Relaxed structures from a DFT study of a Si dangling bond (backed by three N) near the interface of Si3N4 on the polar faces of Al0.25Ga0.75N

They can include metastable forms and reference structures, such as a clean host or a free molecule. Learned potentials proposed many of the starting structures, and made any amorphous part.

A reaction's end (Al20Ga55H22N146Si50, net moment 1 μB), relaxed in HSE06:
293
Lattice="11.4786 0 0 -0.4415 11.4701 0 -0.3003 -0.2072 23.7841" pbc="T T T"
H 7.304 10.31 0.02
N 10.198 1.204 0.472
N 0.044 6.634 0.539
N 9.174 4.412 0.679
N 6.992 1.983 0.8
N 3.832 2.717 0.83
N 0.751 3.526 0.835
N 6.09 5.029 0.765
N 2.125 8.902 0.846
N 10.565 9.683 0.829
N 4.306 11.078 0.768
N 8.306 7.374 0.923
N 5.246 8.044 0.915
N 1.637 0.418 0.957
N 3.101 5.809 0.963
N 7.472 10.423 1.008
Ga 8.744 2.5 1.242
Ga 10.143 7.86 1.335
Al 9.253 10.971 1.319
Ga 6.539 0.276 1.419
Ga 3.364 0.895 1.433
Al 0.406 1.681 1.354
Ga 5.687 3.193 1.396
Ga 10.953 4.875 1.394
Ga 7.834 5.574 1.444
Ga 1.791 7.054 1.377
Al 0.84 10.191 1.423
Ga 2.58 4.097 1.457
Al 4.765 6.27 1.454
Ga 6.989 8.634 1.547
Ga 3.902 9.332 1.495
N 9.229 10.939 3.236
N 0.358 1.758 3.271
N 8.793 2.517 3.251
N 10.965 4.848 3.307
N 10.103 7.842 3.295
N 0.862 10.077 3.33
N 6.528 0.206 3.369
N 3.495 0.956 3.381
N 5.662 3.323 3.356
N 2.576 4.056 3.404
N 7.826 5.548 3.367
N 4.828 6.33 3.375
N 1.734 7.114 3.373
N 3.899 9.323 3.42
N 6.949 8.614 3.454
Ga 1.688 0.448 3.914
Ga 10.099 1.244 3.94
Ga 6.999 2.014 3.925
Ga 9.204 4.287 3.95
Al 3.042 5.83 3.919
Ga 10.548 9.649 3.931
Ga 3.904 2.756 3.986
Ga 0.803 3.522 3.963
Al 6.089 5.056 3.974
Ga -0.032 6.609 3.992
Ga 8.331 7.342 3.978
Al 5.216 8.08 4.014
Al 2.14 8.855 3.997
Ga 7.454 10.436 3.969
Ga 4.346 11.144 4.033
N 3 5.843 5.847
N 1.695 0.461 5.888
N 10.098 1.227 5.893
N 6.989 1.958 5.898
N 3.896 2.75 5.928
N 0.775 3.544 5.918
N 9.253 4.3 5.9
N 6.108 5.042 5.859
N -0.031 6.558 5.942
N 8.336 7.36 5.914
N 5.193 8.129 5.893
N 2.165 8.852 5.898
N 10.536 9.651 5.882
N 7.424 10.455 5.921
N 4.37 11.129 5.984
Al 6.549 0.213 6.53
Ga 8.762 2.498 6.511
Ga 5.67 3.257 6.531
Ga 2.57 4.051 6.519
Al 10.983 4.801 6.521
Ga 7.874 5.557 6.497
Ga 4.775 6.319 6.514
Al 1.723 7.093 6.489
Ga 10.114 7.873 6.532
Ga 6.977 8.644 6.504
Al 3.896 9.364 6.522
Ga 0.833 10.146 6.546
Ga 9.212 10.916 6.542
Ga 3.454 0.964 6.561
Ga 0.386 1.737 6.553
N 6.538 0.215 8.435
N 10.992 4.789 8.417
N 7.828 5.551 8.432
N 1.728 7.094 8.378
N 6.947 8.625 8.448
N 3.923 9.328 8.412
N 3.424 0.999 8.523
N 0.417 1.698 8.524
N 8.758 2.5 8.453
N 5.632 3.282 8.489
N 2.612 4.006 8.479
N 4.828 6.313 8.473
N 10.106 7.909 8.473
N 0.847 10.188 8.518
N 9.212 10.912 8.494
Ga 9.2 4.308 9.027
Al 6.107 5.031 9.049
Ga -0.037 6.602 9.021
Ga 8.314 7.357 9.015
Al 5.223 8.088 9.027
Ga 10.088 1.233 9.106
Ga 6.981 1.997 9.09
Al 3.898 2.756 9.099
Ga 0.844 3.513 9.125
Ga 3.022 5.813 9.087
Ga 2.155 8.855 9.108
Ga 7.427 10.407 9.084
Ga 4.312 11.132 9.063
Al 1.718 0.451 9.164
Ga 10.56 9.691 9.189
N 6.128 4.998 10.943
N -0.017 6.641 10.944
N 8.342 7.378 10.923
N 5.211 8.083 10.915
N 10.067 1.292 11.049
N 3.903 2.762 10.998
N 9.197 4.311 10.951
N 2.964 5.84 11.034
N 7.43 10.408 11.048
N 4.266 11.044 11.004
N 1.687 0.448 11.086
N 7.037 1.979 11.061
N 0.819 3.492 11.12
N 2.178 8.805 11.076
N 10.557 9.752 11.208
Ga 10.973 4.864 11.517
Ga 6.465 0.166 11.593
Al 0.353 1.704 11.641
Al 8.786 2.576 11.574
Ga 5.668 3.227 11.626
Ga 7.861 5.617 11.58
Ga 4.782 6.269 11.554
Ga 10.098 7.896 11.601
Ga 6.982 8.592 11.564
Al 3.927 9.262 11.6
Ga 3.475 0.963 11.701
Al 1.669 7.07 11.675
Ga 2.601 4.054 11.773
Ga 9.131 11.024 11.751
Ga 0.942 10.115 11.864
H 0.237 1.499 13.219
H 3.706 1.118 13.284
N 6.095 0.025 13.426
N 8.945 2.941 13.38
N 10.809 5.197 13.443
N 8.084 5.761 13.494
N 5.008 6.1 13.451
N 1.388 7.155 13.548
N 9.987 7.808 13.493
N 6.975 8.268 13.45
N 2.94 4.277 13.648
N 4.055 8.685 13.555
N 5.564 3.14 13.733
N 9.017 0.002 13.809
N 1.569 9.829 13.815
H 6.534 3.398 13.944
H -0.008 4.531 13.868
Si 9.169 4.562 13.914
H 4.261 9.618 13.946
Si 8.392 7.405 14.006
Si 5.485 7.609 14.042
Si -0.218 6.839 14.114
Si 4.534 4.653 14.205
H 0.464 2.632 14.301
Si 2.38 8.345 14.313
H 9.314 10.978 14.361
Si 5.607 1.354 14.456
Si 6.952 11.195 14.491
Si 8.844 1.723 14.564
N 0.565 3.376 15
Si 2.175 3.906 15.12
Si 0.893 10.597 15.113
N 7.263 1.393 15.151
N 1.523 0.798 15.382
N 10.669 10.647 15.536
N 9.256 4.329 15.577
N 3.36 2.736 15.701
N 8.457 7.859 15.711
N 4.657 0.473 15.77
N 10.102 1.836 15.764
N 5.687 7.646 15.757
N 6.58 10.179 15.788
N 4.644 4.841 15.934
N -0.4 6.793 15.868
Si 10.639 3.45 16.019
N 2.804 8.046 16.004
Si -0.099 0.804 16.136
Si 3.019 1.177 16.144
H 9.13 5.133 16.173
N 1.921 5.255 16.247
Si 7.029 8.59 16.292
H 7.301 4.58 16.595
H 6.812 5.145 16.637
Si 4.368 7.928 16.746
Si 4.508 3.349 16.838
Si 9.795 7.59 16.751
N 1.279 10.018 16.751
Si 5.263 10.868 16.778
H 6.389 2.057 16.922
Si 0.473 5.754 17.007
Si 3.408 5.402 17.054
Si -0.37 10.201 17.156
Si 2.505 9.159 17.447
N 4.238 9.575 17.376
N 11.063 4.213 17.468
N 5.666 2.365 17.577
N 2.584 1.359 17.789
N 10.291 8.92 17.794
N -0.151 0.318 17.861
N 9.382 6.44 17.945
N 4.038 6.704 17.948
N 6.835 0.129 18.032
N 7.081 8.776 18.007
N 3.474 4.012 18.058
H 2.026 0.624 18.192
N 0.588 6.75 18.441
H 8.727 2.148 18.533
Si 7.903 6.034 18.68
Si 7.361 10.369 18.734
Si 2.663 2.734 18.798
Si 10.047 3.902 18.899
Si 5.893 1.289 19.008
N 9.637 2.22 18.977
N 8.339 4.455 19.199
Si 10.552 6.52 19.231
N 2.102 8.848 19.184
Si 10.356 0.695 19.276
N 8.97 10.683 19.356
Si 10.102 9.307 19.493
Si 6.501 8.119 19.565
Si 4.265 6.287 19.667
N 4.976 -0.058 19.81
N 1.293 3.035 19.827
Si 1.592 7.27 19.787
N 10.917 4.984 19.933
N 3.808 2.3 19.979
N 5.414 4.915 20.027
N 2.553 5.866 20.122
N 4.888 7.931 20.112
N 6.39 2.496 20.22
N 7.499 6.882 20.16
N 9.895 7.784 20.177
N 6.637 9.754 20.172
Si 7.094 4.068 20.295
N 2.134 0.324 20.361
N -0.029 9.898 20.44
Si 1.716 10.067 20.424
Si 1.115 4.664 20.465
Si 4.887 3.375 20.611
Si 4.785 9.745 20.649
Si 3.768 0.737 20.654
Si 1.124 1.605 20.907
N 10.983 0.944 20.997
H -0.385 10.711 20.955
Si 8.705 7.399 21.348
N 0.694 7.369 21.404
H 0.148 8.227 21.355
N 3.14 9.894 21.516
Si 7.263 10.107 21.767
N 8.366 0.295 22.014
N 7.345 4.329 22.035
N 0.77 4.832 22.18
N 9.548 6.041 22.226
N 8.223 8.778 22.192
H 7.559 0.847 22.32
N 4.065 0.944 22.331
N 4.505 3.647 22.268
N 5.531 10.155 22.253
Si 9.806 1.263 22.375
N 1.664 2.3 22.395
N 10.105 3.041 22.384
H 5.458 6.142 22.395
Si -0.165 6.243 22.499
Si 8.956 4.413 22.689
Si 5.76 4.753 22.794
Si 4.051 10.832 22.802
Si 3.419 2.416 22.894
Si 0.366 3.353 22.895
H 1.893 8.682 23.61
H 10.209 9.458 23.592
H 7.951 7.326 23.699
H 4.976 7.888 23.68

A reaction's end (Al20Ga55H22N146Si50, net moment 1 μB), relaxed in HSE06:
293
Lattice="11.4786 0 0 -0.4415 11.4701 0 -0.3003 -0.2072 23.7841" pbc="T T T"
H 7.295 10.316 0.021
N 10.198 1.202 0.474
N 0.039 6.633 0.534
N 9.173 4.41 0.678
N 6.991 1.981 0.801
N 3.831 2.716 0.832
N 0.75 3.524 0.836
N 6.089 5.027 0.764
N 2.123 8.901 0.846
N 10.563 9.683 0.828
N 4.305 11.077 0.771
N 8.305 7.374 0.92
N 5.244 8.043 0.915
N 1.636 0.417 0.958
N 3.1 5.807 0.963
N 7.471 10.421 1.008
Ga 8.743 2.499 1.243
Ga 10.14 7.859 1.334
Al 9.251 10.971 1.32
Ga 6.538 0.275 1.423
Ga 3.363 0.894 1.435
Al 0.405 1.68 1.356
Ga 5.687 3.192 1.397
Ga 10.951 4.874 1.394
Ga 7.833 5.574 1.442
Ga 1.787 7.052 1.374
Al 0.839 10.191 1.424
Ga 2.578 4.096 1.457
Al 4.763 6.269 1.454
Ga 6.988 8.632 1.545
Ga 3.901 9.33 1.496
N 9.228 10.938 3.237
N 0.358 1.757 3.272
N 8.792 2.516 3.252
N 10.964 4.848 3.307
N 10.102 7.842 3.294
N 0.861 10.076 3.331
N 6.527 0.205 3.371
N 3.494 0.956 3.382
N 5.662 3.322 3.356
N 2.575 4.055 3.404
N 7.826 5.548 3.365
N 4.827 6.329 3.374
N 1.733 7.113 3.371
N 3.898 9.322 3.421
N 6.949 8.614 3.453
Ga 1.687 0.448 3.916
Ga 10.098 1.243 3.941
Ga 6.998 2.014 3.927
Ga 9.203 4.287 3.95
Al 3.041 5.83 3.919
Ga 10.547 9.648 3.932
Ga 3.904 2.756 3.988
Ga 0.803 3.522 3.964
Al 6.089 5.056 3.974
Ga -0.033 6.608 3.992
Ga 8.331 7.342 3.978
Al 5.216 8.079 4.015
Al 2.139 8.854 3.998
Ga 7.454 10.435 3.97
Ga 4.345 11.144 4.035
N 3 5.843 5.847
N 1.695 0.461 5.89
N 10.097 1.227 5.894
N 6.989 1.958 5.9
N 3.896 2.75 5.929
N 0.775 3.544 5.919
N 9.252 4.3 5.9
N 6.108 5.042 5.86
N -0.031 6.558 5.942
N 8.336 7.36 5.914
N 5.193 8.129 5.894
N 2.165 8.852 5.899
N 10.536 9.651 5.883
N 7.423 10.455 5.922
N 4.369 11.129 5.985
Al 6.549 0.213 6.531
Ga 8.762 2.498 6.512
Ga 5.669 3.258 6.532
Ga 2.57 4.051 6.52
Al 10.983 4.801 6.523
Ga 7.874 5.557 6.498
Ga 4.774 6.319 6.514
Al 1.723 7.093 6.49
Ga 10.113 7.873 6.533
Ga 6.976 8.644 6.505
Al 3.895 9.364 6.523
Ga 0.832 10.146 6.547
Ga 9.211 10.916 6.543
Ga 3.454 0.964 6.563
Ga 0.386 1.737 6.556
N 6.538 0.215 8.436
N 10.992 4.789 8.419
N 7.828 5.552 8.433
N 1.728 7.094 8.38
N 6.947 8.625 8.449
N 3.924 9.328 8.413
N 3.424 1 8.525
N 0.417 1.699 8.526
N 8.758 2.501 8.454
N 5.633 3.283 8.49
N 2.612 4.007 8.481
N 4.828 6.314 8.474
N 10.106 7.91 8.474
N 0.847 10.189 8.519
N 9.212 10.913 8.495
Ga 9.2 4.309 9.029
Ga -0.037 6.602 9.024
Ga 8.314 7.358 9.016
Al 5.224 8.088 9.028
Ga 10.088 1.235 9.108
Ga 6.982 1.998 9.092
Al 3.899 2.757 9.101
Ga 0.845 3.514 9.128
Al 6.107 5.032 9.051
Ga 3.022 5.814 9.089
Ga 2.155 8.856 9.108
Ga 7.427 10.407 9.085
Ga 4.312 11.132 9.064
Al 1.718 0.452 9.165
Ga 10.56 9.692 9.19
N 6.129 4.999 10.944
N -0.017 6.642 10.947
N 8.343 7.38 10.924
N 5.212 8.084 10.916
N 3.904 2.764 11.001
N 9.197 4.312 10.953
N 2.965 5.841 11.036
N 7.431 10.409 11.049
N 4.266 11.045 11.004
N 1.687 0.45 11.088
N 10.068 1.294 11.052
N 7.039 1.98 11.063
N 0.821 3.495 11.124
N 2.178 8.806 11.077
N 10.557 9.753 11.209
Ga 10.972 4.865 11.521
Ga 6.465 0.166 11.593
Al 0.354 1.706 11.644
Al 8.787 2.578 11.579
Ga 5.669 3.228 11.63
Ga 7.861 5.618 11.581
Ga 4.783 6.27 11.556
Ga 10.098 7.898 11.603
Ga 6.983 8.593 11.565
Al 3.927 9.263 11.601
Ga 3.475 0.965 11.703
Al 1.669 7.071 11.675
Ga 2.604 4.056 11.779
Ga 9.132 11.025 11.753
Ga 0.943 10.116 11.865
H 0.238 1.504 13.223
H 3.704 1.119 13.285
N 6.096 0.024 13.426
N 8.944 2.945 13.386
N 10.805 5.199 13.447
N 8.081 5.765 13.495
N 5.01 6.102 13.454
N 1.389 7.157 13.548
N 9.987 7.811 13.495
N 6.976 8.273 13.452
N 4.054 8.687 13.555
N 5.568 3.139 13.734
N 2.946 4.28 13.655
N 9.021 0.003 13.809
N 1.57 9.832 13.816
H -0.011 4.533 13.872
Si 9.163 4.567 13.921
H 4.261 9.619 13.945
H 6.536 3.396 13.955
Si 8.392 7.408 14.007
Si 5.485 7.612 14.042
Si -0.217 6.84 14.114
Si 4.544 4.653 14.213
H 0.461 2.641 14.304
Si 2.379 8.347 14.314
H 9.317 10.98 14.361
Si 5.612 1.354 14.457
Si 6.955 11.193 14.49
Si 8.844 1.724 14.567
N 0.563 3.384 15.005
Si 2.177 3.908 15.124
Si 0.897 10.604 15.113
N 7.265 1.388 15.151
N 1.527 0.805 15.383
N 10.673 10.653 15.533
N 9.241 4.337 15.588
N 3.37 2.745 15.707
N 8.458 7.855 15.714
N 4.659 0.475 15.769
N 10.103 1.841 15.767
N 5.684 7.655 15.754
N 6.585 10.181 15.789
N 4.671 4.848 15.944
N -0.393 6.793 15.867
Si 10.633 3.457 16.024
N 2.803 8.048 16.006
Si -0.096 0.809 16.138
Si 3.025 1.185 16.145
H 9.095 5.132 16.193
H 7.049 4.125 16.251
N 1.932 5.256 16.252
Si 7.029 8.591 16.291
Si 9.8 7.586 16.749
Si 4.367 7.932 16.746
Si 4.526 3.354 16.843
N 1.279 10.021 16.75
Si 5.265 10.87 16.777
H 6.392 2.052 16.937
Si 0.481 5.754 17.007
Si 3.42 5.403 17.059
Si -0.37 10.2 17.152
Si 2.505 9.163 17.448
N 4.237 9.579 17.377
N 11.068 4.213 17.47
N 5.662 2.35 17.588
H 6.801 6.066 17.705
N 2.586 1.362 17.79
N 10.293 8.917 17.79
N -0.148 0.316 17.862
N 9.398 6.433 17.942
N 6.836 0.125 18.035
N 4.041 6.709 17.954
N 7.076 8.773 18.007
N 3.486 4.014 18.062
H 2.019 0.63 18.187
N 0.598 6.75 18.44
H 8.739 2.146 18.529
Si 7.926 5.998 18.652
Si 7.361 10.365 18.732
Si 2.67 2.735 18.799
Si 10.058 3.893 18.905
Si 5.894 1.28 19.016
N 9.647 2.212 18.979
N 8.351 4.434 19.2
Si 10.563 6.517 19.229
N 2.105 8.848 19.186
Si 10.36 0.688 19.277
N 8.971 10.676 19.354
Si 10.102 9.301 19.489
Si 6.497 8.128 19.569
Si 4.267 6.283 19.672
N 4.974 -0.063 19.816
N 1.298 3.034 19.828
Si 1.597 7.269 19.787
N 10.927 4.982 19.933
N 3.811 2.298 19.982
N 5.418 4.91 20.029
N 2.557 5.865 20.127
N 7.494 6.865 20.104
N 4.89 7.929 20.121
N 6.393 2.488 20.226
N 9.891 7.778 20.171
N 6.635 9.756 20.171
Si 7.101 4.058 20.295
N 2.134 0.322 20.361
N -0.031 9.892 20.439
Si 1.714 10.066 20.424
Si 1.121 4.662 20.469
Si 4.891 3.371 20.614
Si 3.766 0.735 20.657
Si 4.779 9.742 20.654
Si 1.125 1.603 20.907
N 10.986 0.938 20.999
H -0.388 10.705 20.954
Si 8.688 7.377 21.321
H 0.144 8.224 21.349
N 0.691 7.365 21.4
N 3.136 9.89 21.52
Si 7.258 10.093 21.769
N 8.371 0.277 22.022
N 7.344 4.325 22.034
N 0.769 4.83 22.183
N 9.541 6.031 22.214
N 8.196 8.744 22.178
H 7.566 0.826 22.339
N 4.063 0.942 22.334
N 4.505 3.645 22.269
N 5.528 10.15 22.256
Si 9.809 1.255 22.378
N 1.664 2.299 22.396
N 10.105 3.035 22.384
H 5.461 6.14 22.394
Si -0.172 6.24 22.494
Si 8.954 4.406 22.688
Si 5.76 4.75 22.793
Si 4.048 10.829 22.806
Si 3.418 2.414 22.896
Si 0.365 3.35 22.896
H 1.892 8.683 23.61
H 10.215 9.458 23.59
H 7.952 7.331 23.695
H 4.974 7.887 23.681
